Relaxed structures: Fd-3m SrPd2(100) on Fm-3m Cu(100)

2 cells of SrPd2(100) on 9 of Cu(100), with [010] along [011]; the film is strained by −3.3% and −3.3% in the plane and +4.3% along its normal. The learned potential PET-MAD placed the film on the substrate, for up to three pairs of terminations. DFT then relaxed up to 6 Å on each side of the interface, with the rest of the substrate held and the rest of the film rigid, and the same atoms of each slab alone.

The interface (63 Cu, 24 Pd and 12 Sr atoms), relaxed in r2SCAN+rVV10:
99
Lattice="7.5718 0 0 0 7.5718 0 0 0 38.4" pbc="T T F"
Cu 0 2.523 7.306
Cu 2.524 2.523 7.306
Cu 5.048 2.523 7.306
Cu 0 5.047 7.306
Cu 2.524 5.047 7.306
Cu 5.048 5.047 7.306
Cu 0 7.57 7.306
Cu 2.524 7.57 7.306
Cu 5.048 7.57 7.306
Cu 1.261 1.261 9.024
Cu 3.785 1.261 9.024
Cu 6.309 1.261 9.024
Cu 1.261 3.784 9.024
Cu 3.785 3.784 9.024
Cu 6.309 3.784 9.024
Cu 1.261 6.308 9.024
Cu 3.785 6.308 9.024
Cu 6.309 6.308 9.024
Cu 0.001 0.001 10.801
Cu 2.525 0.001 10.801
Cu 5.048 0.001 10.801
Cu 0.001 2.525 10.801
Cu 2.525 2.525 10.801
Cu 5.048 2.525 10.801
Cu 0.001 5.049 10.801
Cu 2.525 5.049 10.801
Cu 5.048 5.049 10.801
Cu 1.262 1.262 12.555
Cu 3.786 1.262 12.555
Cu 6.31 1.262 12.555
Cu 1.262 3.786 12.555
Cu 3.786 3.786 12.555
Cu 6.31 3.786 12.555
Cu 1.262 6.31 12.555
Cu 3.786 6.31 12.555
Cu 6.31 6.31 12.555
Cu 0.007 0.011 14.341
Cu 5.048 0 14.339
Cu 0.004 2.524 14.349
Cu 2.538 2.51 14.34
Cu 2.524 5.044 14.349
Cu 5.037 5.041 14.341
Cu 7.563 5.057 14.343
Cu 5.05 2.508 14.354
Cu 2.54 7.57 14.354
Cu 1.308 1.266 16.137
Cu 6.344 1.259 16.13
Cu 3.782 3.74 16.137
Cu 1.264 3.784 16.073
Cu 6.277 3.789 16.104
Cu 1.259 6.343 16.104
Cu 3.789 6.277 16.13
Cu 6.278 6.342 16.099
Cu 3.826 1.222 16.161
Cu 0.081 2.654 17.833
Cu 2.394 4.968 17.834
Cu 7.49 5.129 17.761
Cu 0.031 0.046 17.879
Cu 5.116 2.441 17.916
Cu 2.568 2.481 17.919
Cu 5.002 5.016 17.878
Cu 2.607 7.504 17.916
Cu 5.12 7.499 17.972
Pd 6.82 1.555 19.866
Pd 3.496 5.802 19.865
Pd 5.196 3.777 20.042
Pd 1.273 7.427 20.042
Sr 0.525 4.526 20.545
Sr 4.013 1.037 20.637
Pd 1.279 1.845 21.913
Pd 3.205 3.771 21.913
Pd 5.139 5.643 21.999
Pd 6.979 7.483 21.999
Sr 6.065 2.777 22.868
Sr 2.273 6.557 22.868
Pd 3.212 1.838 23.904
Pd 1.315 3.735 23.915
Pd 7.009 5.613 23.96
Pd 5.099 7.523 23.961
Sr 0.383 0.892 24.907
Sr 4.158 4.667 24.907
Pd 5.107 1.837 25.944
Pd 6.999 3.728 25.945
Pd 1.322 5.623 25.944
Pd 3.213 7.514 25.945
Sr 2.266 2.784 26.932
Sr 6.052 6.57 26.932
Pd 6.997 1.84 28.003
Pd 5.109 3.728 28.001
Pd 3.211 5.626 28.003
Pd 1.323 7.514 28.001
Sr 4.156 0.887 28.906
Sr 0.37 4.673 28.906
Pd 1.34 1.852 29.989
Pd 3.189 3.705 29.981
Pd 5.126 5.638 29.989
Pd 6.975 7.491 29.981
Sr 6.047 2.782 31.172
Sr 2.261 6.568 31.172

The strained slab of Fd-3m SrPd2(100) alone (24 Pd and 12 Sr atoms), relaxed in r2SCAN+rVV10:
36
Lattice="7.5718 0 0 0 7.5718 0 0 0 25.6" pbc="T T F"
Pd 7.012 1.809 7.24
Pd 5.125 3.72 7.24
Pd 3.238 5.607 7.24
Pd 1.327 7.494 7.24
Sr 4.152 0.895 7.56
Sr 0.412 4.635 7.562
Pd 1.347 1.828 9.165
Pd 3.22 3.701 9.164
Pd 5.137 5.617 9.165
Pd 7.002 7.483 9.165
Sr 6.07 2.764 10.031
Sr 2.284 6.55 10.03
Pd 3.24 1.808 11.122
Pd 1.327 3.721 11.121
Pd 7.026 5.594 11.122
Pd 5.113 7.507 11.122
Sr 0.391 0.87 12.097
Sr 4.177 4.657 12.097
Pd 5.124 1.817 13.136
Pd 7.016 3.709 13.136
Pd 1.338 5.603 13.136
Pd 3.23 7.495 13.136
Sr 2.283 2.765 14.123
Sr 6.069 6.551 14.123
Pd 7.013 1.821 15.194
Pd 5.126 3.709 15.193
Pd 3.227 5.607 15.194
Pd 1.34 7.495 15.193
Sr 4.173 0.868 16.098
Sr 0.387 4.654 16.098
Pd 1.357 1.833 17.18
Pd 3.205 3.686 17.173
Pd 5.143 5.619 17.18
Pd 6.991 7.471 17.173
Sr 6.063 2.763 18.363
Sr 2.277 6.549 18.363

The interface (63 Cu, 24 Pd and 12 Sr atoms), relaxed in r2SCAN+rVV10:
99
Lattice="7.5718 0 0 0 7.5718 0 0 0 38.4" pbc="T T F"
Cu 0 2.523 7.083
Cu 2.524 2.523 7.083
Cu 5.048 2.523 7.083
Cu 0 5.047 7.083
Cu 2.524 5.047 7.083
Cu 5.048 5.047 7.083
Cu 0 7.57 7.083
Cu 2.524 7.57 7.083
Cu 5.048 7.57 7.083
Cu 1.261 1.261 8.801
Cu 3.785 1.261 8.801
Cu 6.309 1.261 8.801
Cu 1.261 3.784 8.801
Cu 3.785 3.784 8.801
Cu 6.309 3.784 8.801
Cu 1.261 6.308 8.801
Cu 3.785 6.308 8.801
Cu 6.309 6.308 8.801
Cu 0.001 0.001 10.579
Cu 2.525 0.001 10.579
Cu 5.048 0.001 10.579
Cu 0.001 2.525 10.579
Cu 2.525 2.525 10.579
Cu 5.048 2.525 10.579
Cu 0.001 5.049 10.579
Cu 2.525 5.049 10.579
Cu 5.048 5.049 10.579
Cu 1.262 1.262 12.333
Cu 3.786 1.262 12.333
Cu 6.31 1.262 12.333
Cu 1.262 3.786 12.333
Cu 3.786 3.786 12.333
Cu 6.31 3.786 12.333
Cu 1.262 6.31 12.333
Cu 3.786 6.31 12.333
Cu 6.31 6.31 12.333
Cu 0.002 0.006 14.127
Cu 2.515 0.01 14.128
Cu 5.053 0.005 14.121
Cu 0 2.524 14.13
Cu 2.519 2.522 14.127
Cu 5.054 2.526 14.127
Cu 2.52 5.044 14.121
Cu 5.058 5.039 14.128
Cu 7.57 5.042 14.127
Cu 1.238 1.288 15.915
Cu 3.808 1.276 15.893
Cu 6.307 1.258 15.932
Cu 1.268 3.791 15.931
Cu 3.767 3.774 15.893
Cu 6.336 3.761 15.915
Cu 1.25 6.29 15.893
Cu 3.787 6.311 15.854
Cu 6.325 6.331 15.893
Cu 5.039 5.059 17.505
Cu 2.536 7.563 17.504
Cu 0.003 2.526 17.738
Cu 2.551 2.523 17.672
Cu 5.024 2.527 17.673
Cu 0.001 5.074 17.672
Cu 2.577 5.1 17.715
Cu 0.004 7.547 17.673
Cu 4.999 7.522 17.715
Pd 6.267 1.217 19.498
Pd 1.313 3.835 19.5
Sr 1.846 0.689 20.199
Sr 5.74 4.368 20.199
Pd 4.735 1.591 21.616
Pd 2.855 3.47 21.615
Pd 0.95 5.376 21.615
Pd 6.642 7.256 21.616
Sr 0.009 2.53 22.508
Sr 3.796 6.317 22.502
Pd 2.839 1.57 23.565
Pd 4.737 3.479 23.584
Pd 6.621 5.36 23.565
Pd 0.958 7.258 23.584
Sr 5.692 0.642 24.57
Sr 1.907 4.428 24.57
Pd 0.962 1.59 25.578
Pd 6.641 3.483 25.578
Pd 4.748 5.376 25.578
Pd 2.855 7.268 25.578
Sr 3.799 2.534 26.603
Sr 0.013 6.32 26.603
Pd 6.656 1.606 27.613
Pd 0.967 3.487 27.576
Pd 2.87 5.392 27.613
Pd 4.753 7.273 27.576
Sr 1.901 0.639 28.682
Sr 5.687 4.425 28.682
Pd 4.76 1.599 29.555
Pd 2.863 3.499 29.557
Pd 0.974 5.385 29.555
Pd 6.649 7.285 29.557
Sr 7.528 2.477 31.057
Sr 3.742 6.263 31.057
Pd 2.898 1.636 31.424
Pd 6.684 5.422 31.424

The strained slab of Fd-3m SrPd2(100) alone (24 Pd and 12 Sr atoms), relaxed in r2SCAN+rVV10:
36
Lattice="7.5718 0 0 0 7.5718 0 0 0 25.6" pbc="T T F"
Pd 6.626 1.569 6.97
Pd 0.959 3.473 6.978
Sr 1.915 0.62 7.407
Sr 5.678 4.431 7.407
Pd 4.699 1.539 8.807
Pd 2.899 3.514 8.806
Pd 1 5.412 8.806
Pd 6.597 7.213 8.807
Sr 0.011 2.526 9.723
Sr 3.798 6.312 9.81
Pd 2.837 1.568 10.766
Pd 4.747 3.472 10.781
Pd 6.625 5.352 10.766
Pd 0.958 7.261 10.781
Sr 5.702 0.645 11.791
Sr 1.899 4.413 11.79
Pd 0.962 1.584 12.798
Pd 6.641 3.477 12.798
Pd 4.748 5.37 12.798
Pd 2.855 7.263 12.798
Sr 3.799 2.528 13.823
Sr 0.013 6.314 13.823
Pd 6.656 1.601 14.833
Pd 0.968 3.481 14.797
Pd 2.871 5.386 14.833
Pd 4.754 7.267 14.797
Sr 1.901 0.633 15.902
Sr 5.687 4.419 15.902
Pd 4.76 1.593 16.776
Pd 2.863 3.493 16.777
Pd 0.974 5.379 16.776
Pd 6.649 7.279 16.777
Sr 7.528 2.471 18.277
Sr 3.742 6.257 18.277
Pd 2.899 1.63 18.644
Pd 6.684 5.416 18.644

The interface (63 Cu, 24 Pd and 12 Sr atoms), relaxed in r2SCAN+rVV10:
99
Lattice="7.5718 0 0 0 7.5718 0 0 0 38.4" pbc="T T F"
Cu 0 2.523 7.608
Cu 2.524 2.523 7.608
Cu 5.048 2.523 7.608
Cu 0 5.047 7.608
Cu 2.524 5.047 7.608
Cu 5.048 5.047 7.608
Cu 0 7.57 7.608
Cu 2.524 7.57 7.608
Cu 5.048 7.57 7.608
Cu 1.261 1.261 9.326
Cu 3.785 1.261 9.326
Cu 6.309 1.261 9.326
Cu 1.261 3.784 9.326
Cu 3.785 3.784 9.326
Cu 6.309 3.784 9.326
Cu 1.261 6.308 9.326
Cu 3.785 6.308 9.326
Cu 6.309 6.308 9.326
Cu 0.001 0.001 11.104
Cu 2.525 0.001 11.104
Cu 5.048 0.001 11.104
Cu 0.001 2.525 11.104
Cu 2.525 2.525 11.104
Cu 5.048 2.525 11.104
Cu 0.001 5.049 11.104
Cu 2.525 5.049 11.104
Cu 5.048 5.049 11.104
Cu 1.262 1.262 12.857
Cu 3.786 1.262 12.857
Cu 6.31 1.262 12.857
Cu 1.262 3.786 12.857
Cu 3.786 3.786 12.857
Cu 6.31 3.786 12.857
Cu 1.262 6.31 12.857
Cu 3.786 6.31 12.857
Cu 6.31 6.31 12.857
Cu 2.548 0.015 14.63
Cu 0.014 2.548 14.631
Cu 5.006 5.005 14.632
Cu 7.566 7.568 14.604
Cu 5.001 0.024 14.661
Cu 5.06 2.5 14.681
Cu 2.585 2.585 14.662
Cu 0.022 5.001 14.661
Cu 2.5 5.059 14.68
Cu 1.317 1.318 16.242
Cu 6.249 6.251 16.225
Cu 6.409 1.199 16.431
Cu 1.2 6.41 16.428
Cu 6.316 3.673 16.455
Cu 3.844 3.843 16.522
Cu 3.673 6.315 16.451
Cu 3.804 1.355 16.593
Cu 1.355 3.806 16.591
Cu 7.367 5.158 17.915
Cu 5.151 7.362 17.917
Cu 2.17 0.341 18.205
Cu 0.344 2.175 18.206
Cu 5.411 2.393 18.364
Cu 2.395 5.41 18.36
Cu 2.91 2.912 18.601
Cu 4.863 4.862 18.597
Cu 7.406 7.414 18.643
Sr 4.073 0.309 20.241
Sr 0.301 4.082 20.241
Pd 6.932 1.293 20.734
Pd 1.285 6.939 20.735
Pd 4.985 3.151 20.806
Pd 3.145 4.992 20.807
Sr 2.177 2.185 22.016
Sr 5.999 6.007 21.965
Pd 5.051 1.264 22.924
Pd 6.9 3.151 22.924
Pd 1.256 5.059 22.924
Pd 3.143 6.908 22.924
Sr 0.3 0.308 23.965
Sr 4.091 4.099 23.975
Pd 3.141 1.253 24.926
Pd 1.245 3.149 24.926
Pd 6.929 5.048 24.927
Pd 5.039 6.936 24.927
Sr 5.981 2.202 25.973
Sr 2.195 5.988 25.973
Pd 1.256 1.262 26.95
Pd 5.042 5.048 26.95
Pd 3.134 3.143 26.954
Pd 6.92 6.929 26.954
Sr 4.087 0.311 28.061
Sr 0.301 4.097 28.061
Pd 6.943 1.248 28.905
Pd 5.03 3.159 28.901
Pd 3.157 5.034 28.905
Pd 1.244 6.945 28.901
Sr 2.197 2.204 30.54
Sr 5.982 5.99 30.54
Pd 5.043 1.26 30.832
Pd 6.928 3.148 30.838
Pd 1.257 5.046 30.832
Pd 3.142 6.934 30.838

The strained slab of Fd-3m SrPd2(100) alone (24 Pd and 12 Sr atoms), relaxed in r2SCAN+rVV10:
36
Lattice="7.5718 0 0 0 7.5718 0 0 0 25.6" pbc="T T F"
Sr 4.105 0.328 7.278
Sr 0.32 4.114 7.278
Pd 6.957 1.259 8.448
Pd 5.035 3.18 8.447
Pd 3.171 5.045 8.448
Pd 1.249 6.966 8.447
Sr 2.209 2.218 9.522
Sr 5.995 6.004 9.522
Pd 5.048 1.271 10.416
Pd 6.943 3.167 10.417
Pd 1.262 5.057 10.416
Pd 3.158 6.953 10.417
Sr 0.316 0.326 11.489
Sr 4.102 4.112 11.489
Pd 3.16 1.269 12.457
Pd 1.259 3.17 12.458
Pd 6.946 5.055 12.457
Pd 5.045 6.955 12.458
Sr 5.995 2.218 13.497
Sr 2.209 6.004 13.497
Pd 1.27 1.278 14.474
Pd 3.149 3.159 14.478
Pd 5.056 5.064 14.474
Pd 6.935 6.944 14.478
Sr 4.102 0.327 15.584
Sr 0.316 4.113 15.584
Pd 6.958 1.264 16.429
Pd 5.045 3.175 16.425
Pd 3.172 5.05 16.429
Pd 1.259 6.96 16.425
Sr 2.211 2.22 18.063
Sr 5.997 6.006 18.063
Pd 5.057 1.276 18.356
Pd 6.943 3.164 18.362
Pd 1.272 5.062 18.356
Pd 3.157 6.95 18.362
